Relaxed structures from a DFT study of these cases:
- N on Si's site with added H near the interface of Al2O3 on Si(001)
- N on Si's site near the interface of Al2O3 on Si(001)

They can include metastable forms and reference structures, such as a clean host or a free molecule. Learned potentials proposed many of the starting structures, and made any amorphous part.

A periodic cell (Al54H5O93Si104, net moment 1 μB), relaxed in r2SCAN:
256
Lattice="10.8885 0 0 0 10.8885 0 0.0498 0.3116 31.9149" pbc="T T T"
O 1.436 4.257 0.028
O 4.026 7.109 0.095
Si 8.355 2.589 0.54
Si 0.223 5.311 0.516
Si 5.094 5.934 0.525
Si 5.986 10.437 0.479
Si 7.719 8.771 0.631
Si 10.681 0.448 0.675
Si 2.549 3.204 0.688
Si 3.036 8.276 0.695
Si 6.832 1.352 1.817
Si 1.366 6.995 1.777
Si 6.79 6.985 1.839
Si 1.417 1.562 1.947
Si 9.549 4.18 1.862
Si 9.473 9.71 1.875
Si 4.086 4.361 1.975
Si 4.301 9.688 1.997
Si 5.495 2.854 3.141
Si 2.829 0.168 3.224
Si 8.192 5.601 3.158
Si 0.019 8.33 3.162
Si 8.162 0.149 3.319
Si 10.879 2.87 3.306
Si 2.691 5.704 3.278
Si 5.528 8.278 3.375
Si 6.838 4.226 4.538
Si 1.41 9.684 4.542
Si 4.142 1.545 4.591
Si 9.52 1.516 4.641
Si 1.365 4.295 4.597
Si 9.546 6.973 4.556
Si 4.091 6.969 4.672
Si 6.867 9.653 4.707
Si 10.89 0.121 5.901
Si 2.771 2.951 5.898
Si 5.48 5.566 5.948
Si 5.479 0.172 5.99
Si 8.176 2.901 5.972
Si 10.895 5.627 5.965
Si 2.732 8.344 5.981
Si 8.238 8.293 6.013
Si 1.162 1.751 7.084
Si 4.128 4.229 7.331
Si 9.525 4.276 7.332
Si 6.852 6.913 7.338
Si 1.394 6.964 7.34
Si 4.165 9.628 7.334
Si 9.604 9.671 7.348
Si 6.849 1.521 7.353
H 2.084 0.836 8.046
Si 8.232 0.142 8.692
Si 5.478 2.876 8.696
Si 10.86 2.919 8.691
Si 2.777 5.592 8.683
Si 8.196 5.596 8.717
Si 0.057 8.319 8.711
Si 5.506 8.278 8.694
Si 3.011 10.764 8.97
Si 1.411 4.221 10.029
Si 6.876 9.655 10.046
Si 4.191 1.509 10.107
Si 9.576 1.492 10.087
Si 6.853 4.214 10.074
Si 4.143 6.926 10.076
Si 9.574 6.971 10.058
Si 1.389 9.597 10.165
Si 5.565 0.158 11.413
Si 2.744 2.833 11.391
Si 8.185 2.84 11.448
Si 0.053 5.598 11.377
Si 5.54 5.592 11.448
Si 8.222 8.308 11.446
Si 0.035 0.13 11.484
Si 2.773 8.242 11.471
Si 4.17 4.153 12.701
Si 9.549 4.274 12.716
Si 4.194 9.666 12.693
Si 1.412 1.503 12.82
Si 1.39 6.887 12.82
Si 6.867 1.462 12.876
Si 6.909 6.95 12.861
Si 9.531 9.664 12.865
Si 2.835 5.479 14.037
Si 10.85 2.922 14.07
Si 5.537 8.4 14.121
Si 2.862 10.972 14.073
Si 5.46 2.84 14.177
Si 8.279 5.555 14.235
Si 10.885 8.253 14.181
Si 8.177 11.012 14.311
Si 4.156 6.949 15.276
Si 1.448 4.163 15.387
Si 1.441 9.656 15.38
Si 9.515 1.641 15.549
Si 6.833 4.179 15.545
Si 4.107 1.454 15.571
Si 9.599 6.924 15.7
Si 6.773 9.661 15.739
Si 0.473 0.583 16.439
Si 2.17 2.262 16.593
Si 2.677 8.12 16.626
Si 5.692 5.881 16.661
Si 0.522 5.787 16.77
Si 7.974 8.077 17.049
Si 5.594 0.414 17.108
Si 7.958 2.715 17.056
O 1.576 7 17.176
O 6.855 6.878 17.316
O 6.966 1.37 17.522
H 4.894 5.331 17.773
O 3.602 8.71 17.799
H 0.155 0.29 17.866
O 0.431 5.023 18.217
O 2.215 2.342 18.255
O 8.522 8.735 18.414
O 8.282 3.344 18.484
O 5.189 0.366 18.745
Al 1.62 0.843 19.297
Al 1.079 3.619 19.257
O 1.521 10.017 19.287
Al 7.025 0.881 19.419
Al 3.742 8.267 19.46
O 8.787 0.606 19.609
O 2.522 4.668 19.584
O 5.444 7.62 19.596
O 0.348 2.046 19.682
O 5.447 4.692 19.831
Al 1.177 6.043 19.753
O 7.936 5.617 19.863
Al 8.654 9.633 19.942
Al 6.274 6.162 20.025
O 2.263 7.467 20.01
O 10.705 7.2 20.097
Al 7.625 3.78 20.153
O 6.585 2.289 20.327
O 6.912 10.16 20.327
Al 4.44 0.199 20.433
Al 0.871 8.774 20.361
O 2.895 1.04 20.525
Al 9.835 1.603 20.631
Al 3.924 4.424 20.571
O 0.307 4.672 20.588
Al 9.134 6.634 20.707
O 4.291 9.391 20.716
O 10.185 9.626 20.805
Al 6.034 8.703 20.984
O 8.093 8.109 21.095
O 9.076 3.136 21.165
O 4.145 3.032 21.628
O 6.116 6.625 21.78
O 5.233 0.727 21.938
O 10.624 0.931 22.044
O 3.421 5.494 21.998
Al 2.825 1.905 22.069
Al 5.858 2.497 22.074
O 6.937 4.057 22.058
Al 10.448 4.435 22.15
O 1.391 9.211 22.115
O 9.097 5.691 22.236
O 1.536 3.111 22.383
Al 10.655 10.035 22.518
Al 4.663 6.467 22.75
O 6.229 9.136 22.75
O 7.377 1.668 22.915
Al 8.22 8.445 22.896
Al 6.68 10.929 22.918
Al 8.336 3.118 22.976
Al 2.186 4.645 22.972
O 0.732 5.605 23.062
Al 7.233 5.576 23.1
O 10.009 8.305 23.181
O 2.188 0.89 23.342
O 3.992 7.962 23.266
O 8.365 10.219 23.253
O 10.08 3.169 23.449
Al 2.44 8.77 23.414
Al 0.437 1.806 23.514
O 5.3 2.73 23.969
O 5.498 5.569 23.984
Al 10.916 6.992 23.95
O 7.667 7.147 23.961
O 10.762 10.822 24.246
O 7.961 4.348 24.311
Al 4.993 9.177 24.281
O 3.004 4.128 24.424
O 5.748 10.827 24.511
O 1.476 7.843 24.578
Al 4.763 4.206 24.708
O 3.217 9.759 24.729
Al 9.146 10.488 24.84
Al 2.161 0.447 25.095
Al 5.086 1.423 25.094
O 1.049 2.059 25.3
O 10.257 6.166 25.36
Al 8.878 5.067 25.594
Al 7.409 7.68 25.648
O 5.72 8.285 25.646
O 3.458 1.58 25.709
O 8.561 9.051 25.701
Al 2.32 3.17 25.853
O 8.571 0.616 26.187
Al 2.012 8.445 26.2
O 7.724 6.098 26.446
O 1.444 10.226 26.435
O 4.497 4.347 26.485
O 1.853 4.923 26.539
O 5.886 2.025 26.564
O 9.88 4.23 26.811
O 3.479 7.439 26.756
Al 0.288 5.753 26.913
Al 3.393 5.706 27.059
Al 7.365 1.377 27.175
O 0.811 7.528 27.186
Al 5.189 8.112 27.413
Al 8.234 9.757 27.365
O 2.731 2.903 27.736
Al 4.729 2.869 27.674
O 7.257 8.293 27.681
Al 0.411 10.869 27.736
Al 9.679 2.985 27.991
O 9.944 9.728 27.96
O 7.968 2.657 28.172
Al 7.619 6.594 28.17
O 7.056 10.893 28.212
O 10.618 1.526 28.332
O 5.66 6.548 28.263
O 4.68 9.434 28.361
O 9.445 6.89 28.521
Al 10.651 8.137 28.486
O 0.523 5.233 28.68
O 4.43 1.359 28.766
O 3.319 5.286 28.844
Al 2.702 1.548 28.945
Al 1.911 4.199 28.882
O 1.796 10.947 28.927
O 5.602 3.782 28.953
Al 5.451 10.758 29.106
O 7.963 5.231 29.292
Al 5.004 5.406 29.414
Al 7.285 3.644 29.522
Al 9.815 5.415 29.611
O 9.908 3.522 29.68
O 1.646 2.695 29.897
O 0.569 8.583 29.894
Al 10.848 2.08 30.177
Al 1.401 9.951 30.371
O 5.691 10.915 30.826
O 0.385 0.434 31.027
O 5.524 5.565 31.033
O 7.528 3.164 31.143
O 10.282 6.03 31.159
H 8.187 8.699 31.163
H 3.422 2.893 31.528
O 2.641 9.647 31.48
O 9.775 1.994 31.878

A periodic cell (Al54H5O93Si104, charge +1), relaxed in r2SCAN:
256
Lattice="10.8885 0 0 0 10.8885 0 0.0498 0.3116 31.9149" pbc="T T T"
O 1.446 4.233 0.041
O 4.034 7.093 0.103
Si 8.37 2.578 0.535
Si 0.234 5.286 0.516
Si 5.106 5.918 0.514
Si 6.01 10.422 0.478
Si 7.74 8.752 0.619
Si 10.696 0.44 0.658
Si 2.561 3.173 0.673
Si 3.039 8.253 0.702
Si 6.869 1.33 1.826
Si 1.383 6.953 1.79
Si 6.809 6.966 1.822
Si 1.428 1.545 1.945
Si 9.563 4.159 1.868
Si 9.501 9.688 1.855
Si 4.108 4.325 1.954
Si 4.315 9.674 1.985
Si 5.519 2.834 3.131
Si 2.843 0.15 3.211
Si 8.206 5.585 3.151
Si 0.033 8.306 3.153
Si 8.222 0.132 3.32
Si 0.007 2.85 3.312
Si 2.705 5.634 3.279
Si 5.546 8.262 3.351
Si 6.859 4.205 4.529
Si 9.562 6.953 4.548
Si 1.414 9.675 4.524
Si 4.145 1.542 4.572
Si 1.381 4.243 4.633
Si 4.119 6.92 4.629
Si 9.569 1.492 4.671
Si 6.904 9.628 4.675
Si 5.537 0.197 5.933
Si 5.498 5.545 5.937
Si 2.717 8.274 5.913
Si 0.065 0.106 5.955
Si 2.78 2.882 5.958
Si 8.197 2.885 5.968
Si 0.02 5.611 5.964
Si 8.254 8.275 6.004
Si 4.33 9.461 7.105
Si 1.369 1.537 7.302
Si 4.131 4.232 7.321
Si 9.557 4.244 7.333
Si 6.882 6.881 7.319
Si 1.393 6.957 7.349
Si 9.6 9.665 7.34
Si 6.861 1.525 7.363
H 3.38 10.17 8.158
Si 8.238 0.145 8.693
Si 5.48 2.897 8.692
Si 10.9 2.877 8.697
Si 2.773 5.586 8.682
Si 8.221 5.571 8.721
Si 5.543 8.242 8.697
Si 0.043 8.326 8.71
Si 2.533 0.356 8.946
Si 1.391 4.239 10.038
Si 6.866 9.675 10.04
Si 9.553 1.513 10.1
Si 4.149 1.565 10.095
Si 6.84 4.234 10.08
Si 4.117 6.941 10.068
Si 9.559 6.983 10.06
Si 1.314 9.659 10.174
Si 5.516 0.165 11.385
Si 2.721 2.876 11.422
Si 0.033 5.617 11.383
Si 2.757 8.296 11.441
Si 8.198 8.321 11.448
Si 10.863 0.155 11.531
Si 8.161 2.86 11.456
Si 5.522 5.619 11.45
Si 4.154 4.192 12.718
Si 9.529 4.292 12.722
Si 4.171 9.687 12.696
Si 1.389 1.524 12.835
Si 1.369 6.933 12.798
Si 6.82 1.482 12.855
Si 6.892 6.967 12.867
Si 9.484 9.676 12.89
Si 2.806 5.524 14.031
Si 10.827 2.945 14.079
Si 5.519 8.421 14.12
Si 2.841 10.993 14.08
Si 5.434 2.86 14.182
Si 8.26 5.57 14.242
Si 10.863 8.274 14.185
Si 8.124 0.145 14.308
Si 4.135 6.977 15.277
Si 1.429 4.191 15.384
Si 1.418 9.678 15.385
Si 9.481 1.659 15.538
Si 6.812 4.193 15.549
Si 4.085 1.472 15.576
Si 9.583 6.938 15.702
Si 6.743 9.68 15.745
Si 0.437 0.604 16.435
Si 2.144 2.28 16.59
Si 2.658 8.145 16.633
Si 5.669 5.899 16.659
Si 0.506 5.806 16.777
Si 7.958 8.094 17.046
Si 5.574 0.432 17.119
Si 7.937 2.727 17.06
O 1.558 7.023 17.167
O 6.84 6.893 17.296
O 6.95 1.382 17.519
H 4.869 5.353 17.772
O 3.595 8.726 17.798
H 0.116 0.304 17.856
O 2.199 2.35 18.247
O 0.423 5.033 18.214
O 8.513 8.751 18.404
O 8.279 3.357 18.479
O 5.175 0.375 18.747
Al 1.614 0.852 19.305
Al 1.062 3.629 19.263
O 1.504 10.029 19.267
Al 7.018 0.885 19.429
Al 3.746 8.268 19.458
O 8.78 0.614 19.605
O 2.508 4.673 19.586
O 5.448 7.627 19.581
O 0.339 2.052 19.68
O 5.429 4.704 19.82
Al 1.173 6.051 19.765
O 7.93 5.623 19.86
Al 8.649 9.638 19.943
Al 6.267 6.165 20.027
O 2.26 7.476 19.998
O 10.701 7.209 20.094
Al 7.628 3.787 20.158
O 6.58 2.3 20.321
O 6.905 10.162 20.321
Al 0.866 8.785 20.354
Al 4.433 11.086 20.441
O 2.89 1.044 20.526
Al 9.829 1.605 20.634
Al 3.914 4.43 20.571
O 0.29 4.681 20.585
Al 9.131 6.637 20.708
O 4.289 9.389 20.717
O 10.182 9.636 20.8
Al 6.035 8.699 20.985
O 8.092 8.115 21.09
O 9.073 3.139 21.164
O 4.141 3.038 21.625
O 6.109 6.641 21.774
O 5.233 0.731 21.935
O 10.622 0.935 22.043
O 3.416 5.501 21.997
Al 2.82 1.915 22.069
Al 5.855 2.504 22.072
O 6.934 4.066 22.053
O 1.391 9.216 22.107
Al 10.447 4.44 22.154
O 9.092 5.694 22.235
O 1.533 3.123 22.381
Al 10.654 10.039 22.516
Al 4.66 6.472 22.748
O 6.234 9.141 22.747
O 7.374 1.674 22.909
Al 8.218 8.452 22.895
Al 6.681 10.934 22.918
Al 8.333 3.123 22.976
Al 2.184 4.653 22.977
O 0.73 5.612 23.057
Al 7.234 5.581 23.1
O 10.009 8.309 23.176
O 2.183 0.896 23.336
O 3.994 7.968 23.264
O 8.368 10.225 23.253
Al 2.44 8.774 23.407
Al 0.433 1.809 23.515
O 10.078 3.173 23.45
Al 10.915 6.999 23.948
O 5.298 2.736 23.964
O 5.499 5.575 23.977
O 7.668 7.152 23.959
O 10.767 10.822 24.245
O 7.958 4.352 24.31
Al 4.994 9.181 24.28
O 3.002 4.142 24.432
O 5.752 10.83 24.509
O 1.477 7.846 24.573
Al 4.767 4.212 24.706
O 3.217 9.763 24.722
Al 9.152 10.488 24.84
Al 2.16 0.444 25.087
Al 5.088 1.426 25.087
O 1.048 2.059 25.3
O 10.264 6.164 25.357
Al 8.88 5.068 25.59
Al 7.412 7.683 25.647
O 5.723 8.292 25.647
O 3.459 1.578 25.694
O 8.569 9.05 25.703
Al 2.329 3.158 25.847
O 8.579 0.614 26.19
Al 2.015 8.444 26.195
O 7.732 6.102 26.445
O 1.449 10.224 26.432
O 4.513 4.352 26.483
O 5.889 2.022 26.559
O 1.859 4.906 26.574
O 9.881 4.232 26.811
O 3.483 7.442 26.753
Al 0.289 5.754 26.913
Al 3.41 5.71 27.055
Al 7.368 1.374 27.171
O 0.813 7.527 27.184
Al 5.197 8.116 27.415
Al 8.243 9.756 27.365
O 2.755 2.889 27.722
Al 4.741 2.868 27.671
O 7.261 8.296 27.683
Al 0.418 10.87 27.728
Al 9.68 2.984 27.985
O 9.953 9.729 27.966
O 7.971 2.652 28.173
Al 7.625 6.596 28.17
O 7.063 10.892 28.213
O 10.63 1.528 28.324
O 5.666 6.547 28.26
O 4.686 9.426 28.381
O 9.444 6.896 28.535
Al 10.657 8.136 28.486
O 0.519 5.236 28.684
O 4.445 1.356 28.773
Al 1.916 4.202 28.825
O 3.329 5.284 28.838
Al 2.716 1.545 28.937
O 1.807 10.945 28.925
O 5.612 3.777 28.954
Al 5.464 10.756 29.106
O 7.967 5.229 29.294
Al 5.012 5.4 29.404
Al 7.294 3.639 29.522
Al 9.818 5.413 29.611
O 9.907 3.515 29.681
O 1.658 2.706 29.875
O 0.576 8.574 29.899
Al 10.868 2.082 30.153
Al 1.413 9.944 30.361
O 5.711 10.914 30.832
O 0.403 0.438 31.017
O 5.533 5.554 31.026
O 7.531 3.163 31.152
O 10.283 6.011 31.172
H 8.209 8.684 31.152
H 3.425 2.851 31.516
O 2.622 9.63 31.507
O 9.785 1.985 31.882

A periodic cell (Al54H5O93Si104, net moment 1 μB), relaxed in r2SCAN:
256
Lattice="10.8885 0 0 0 10.8885 0 0.0498 0.3116 31.9149" pbc="T T T"
O 1.452 4.249 0.038
O 4.038 7.102 0.109
Si 8.371 2.586 0.55
Si 0.239 5.302 0.527
Si 5.108 5.928 0.534
Si 6.006 10.436 0.494
Si 7.738 8.769 0.642
Si 10.698 0.446 0.683
Si 2.564 3.196 0.698
Si 3.045 8.264 0.715
Si 6.868 1.344 1.842
Si 1.384 6.972 1.804
Si 6.805 6.98 1.842
Si 9.565 4.173 1.874
Si 9.496 9.703 1.886
Si 1.433 1.557 1.96
Si 4.107 4.349 1.985
Si 4.313 9.689 2.003
Si 2.843 0.165 3.238
Si 5.516 2.843 3.153
Si 8.206 5.597 3.164
Si 0.039 8.322 3.176
Si 0.008 2.865 3.322
Si 2.711 5.675 3.309
Si 8.206 0.143 3.351
Si 5.544 8.278 3.375
Si 6.857 4.223 4.544
Si 4.154 1.547 4.606
Si 1.376 4.273 4.637
Si 9.558 6.967 4.563
Si 1.422 9.683 4.557
Si 9.562 1.513 4.684
Si 4.108 6.97 4.678
Si 6.882 9.649 4.712
Si 5.497 5.569 5.948
Si 0.061 0.128 5.959
Si 5.489 0.162 5.997
Si 2.772 2.911 5.951
Si 8.192 2.9 5.982
Si 0.016 5.625 5.975
Si 2.752 8.345 5.99
Si 8.247 8.287 6.015
H 2.746 0.413 6.919
Si 1.426 1.505 7.3
Si 4.136 4.24 7.325
Si 9.56 4.252 7.343
Si 6.863 6.912 7.339
Si 1.402 6.968 7.343
Si 9.606 9.672 7.344
Si 6.856 1.522 7.354
Si 4.143 9.66 7.36
Si 2.772 0.118 8.725
Si 8.237 0.146 8.692
Si 0.02 2.876 8.695
Si 5.485 2.891 8.69
Si 2.779 5.595 8.683
Si 8.214 5.585 8.716
Si 0.052 8.321 8.71
Si 5.512 8.276 8.695
Si 4.128 1.524 10.031
Si 1.402 4.235 10.03
Si 6.874 9.661 10.04
Si 9.569 1.507 10.09
Si 6.852 4.228 10.071
Si 4.142 6.932 10.072
Si 9.567 6.979 10.056
Si 1.381 9.663 10.105
Si 5.523 0.171 11.358
Si 2.739 2.848 11.382
Si 8.177 2.853 11.445
Si 0.045 5.612 11.374
Si 5.536 5.605 11.448
Si 2.769 8.286 11.422
Si 8.214 8.319 11.444
Si 0.024 0.141 11.479
Si 4.161 4.168 12.696
Si 9.541 4.288 12.714
Si 4.184 9.686 12.674
Si 1.405 1.517 12.81
Si 6.829 1.477 12.839
Si 1.382 6.929 12.787
Si 6.904 6.962 12.859
Si 9.521 9.677 12.859
Si 2.822 5.513 14.013
Si 10.843 2.937 14.063
Si 5.528 8.419 14.106
Si 2.854 10.988 14.063
Si 5.446 2.853 14.171
Si 8.272 5.567 14.235
Si 10.878 8.272 14.174
Si 8.148 0.142 14.284
Si 4.148 6.969 15.264
Si 1.442 4.187 15.372
Si 1.435 9.673 15.376
Si 9.496 1.655 15.528
Si 6.823 4.19 15.541
Si 4.097 1.466 15.566
Si 9.596 6.938 15.694
Si 6.763 9.677 15.727
Si 0.456 0.602 16.424
Si 2.158 2.28 16.579
Si 2.672 8.136 16.622
Si 5.682 5.899 16.651
Si 0.518 5.802 16.765
Si 7.95 2.726 17.05
Si 7.969 8.093 17.038
Si 5.587 0.425 17.105
O 1.573 7.015 17.171
O 6.848 6.894 17.301
O 6.961 1.38 17.518
H 4.883 5.357 17.767
O 3.6 8.72 17.797
H 0.144 0.311 17.852
O 2.203 2.353 18.242
O 0.432 5.034 18.211
O 8.515 8.748 18.406
O 8.283 3.35 18.479
O 5.188 0.372 18.743
Al 1.618 0.852 19.291
Al 1.071 3.627 19.253
O 1.512 10.027 19.28
Al 7.023 0.887 19.416
Al 3.744 8.27 19.456
O 8.785 0.612 19.606
O 2.515 4.673 19.588
O 5.447 7.625 19.593
O 0.347 2.053 19.683
O 5.437 4.699 19.827
Al 1.174 6.05 19.752
O 7.934 5.62 19.862
Al 8.652 9.638 19.94
Al 6.271 6.164 20.026
O 2.262 7.475 20.005
O 10.703 7.209 20.094
Al 7.631 3.783 20.15
O 6.585 2.296 20.323
O 6.911 10.166 20.326
Al 4.439 0.203 20.43
Al 0.87 8.783 20.357
O 2.895 1.048 20.518
Al 9.835 1.605 20.631
Al 3.919 4.429 20.572
O 0.295 4.68 20.582
Al 9.134 6.636 20.706
O 4.29 9.394 20.713
O 10.182 9.632 20.805
Al 6.035 8.706 20.982
O 8.093 8.112 21.093
O 9.077 3.138 21.164
O 4.144 3.038 21.629
O 6.115 6.63 21.78
O 5.233 0.732 21.934
O 10.624 0.935 22.045
O 3.42 5.5 21.999
Al 2.822 1.911 22.066
Al 5.859 2.502 22.072
O 6.937 4.062 22.057
Al 10.45 4.439 22.149
O 1.392 9.215 22.113
O 9.096 5.694 22.236
O 1.534 3.119 22.38
Al 10.655 10.039 22.518
O 6.231 9.139 22.748
Al 4.664 6.471 22.75
O 7.377 1.672 22.911
Al 8.22 8.449 22.896
Al 6.68 10.933 22.916
Al 8.336 3.122 22.975
Al 2.187 4.649 22.975
O 0.733 5.609 23.06
Al 7.235 5.579 23.101
O 10.01 8.307 23.181
O 2.188 0.896 23.34
O 3.994 7.966 23.267
O 8.367 10.222 23.255
O 10.081 3.173 23.449
Al 2.441 8.774 23.413
Al 0.437 1.81 23.515
O 5.304 2.733 23.971
O 5.5 5.573 23.984
Al 10.917 6.995 23.951
O 7.668 7.151 23.962
O 10.764 10.824 24.247
O 7.962 4.351 24.312
Al 4.995 9.18 24.283
O 3.006 4.132 24.426
O 5.75 10.831 24.51
O 1.478 7.846 24.578
Al 4.766 4.209 24.71
O 3.217 9.763 24.728
Al 9.149 10.49 24.843
Al 2.162 0.45 25.094
Al 5.09 1.427 25.096
O 1.053 2.063 25.3
O 10.262 6.163 25.36
Al 8.881 5.066 25.596
O 3.461 1.582 25.708
Al 7.412 7.682 25.651
O 5.723 8.29 25.651
O 8.566 9.052 25.704
Al 2.326 3.169 25.855
O 8.573 0.617 26.19
Al 2.015 8.446 26.201
O 7.73 6.1 26.449
O 1.449 10.228 26.439
O 4.504 4.349 26.488
O 1.86 4.922 26.545
O 5.891 2.025 26.568
O 9.884 4.228 26.814
O 3.483 7.443 26.761
Al 0.293 5.751 26.916
Al 3.4 5.709 27.064
Al 7.37 1.378 27.181
O 0.813 7.527 27.185
Al 5.197 8.115 27.421
Al 8.24 9.758 27.368
O 2.742 2.901 27.739
Al 4.737 2.87 27.68
O 7.263 8.293 27.684
Al 0.42 10.868 27.744
Al 9.686 2.985 27.998
O 9.95 9.728 27.963
O 7.974 2.656 28.181
Al 7.626 6.593 28.175
O 7.064 10.894 28.218
O 10.627 1.526 28.338
O 5.667 6.548 28.268
O 4.692 9.433 28.379
O 9.45 6.891 28.53
Al 10.656 8.137 28.486
O 0.528 5.232 28.683
O 4.44 1.36 28.775
O 3.327 5.286 28.848
Al 1.918 4.199 28.882
O 1.807 10.945 28.935
Al 2.711 1.547 28.951
O 5.611 3.783 28.959
Al 5.463 10.76 29.121
O 7.97 5.231 29.299
Al 5.011 5.406 29.42
Al 7.293 3.643 29.533
Al 9.824 5.415 29.62
O 9.917 3.521 29.687
O 1.656 2.696 29.9
O 0.577 8.584 29.891
Al 10.859 2.08 30.184
Al 1.411 9.947 30.378
O 5.712 10.924 30.84
O 0.4 0.433 31.034
O 5.532 5.561 31.038
O 7.54 3.164 31.155
O 10.299 6.024 31.169
H 8.208 8.702 31.173
H 3.433 2.884 31.536
O 2.636 9.629 31.5
O 9.791 1.992 31.885
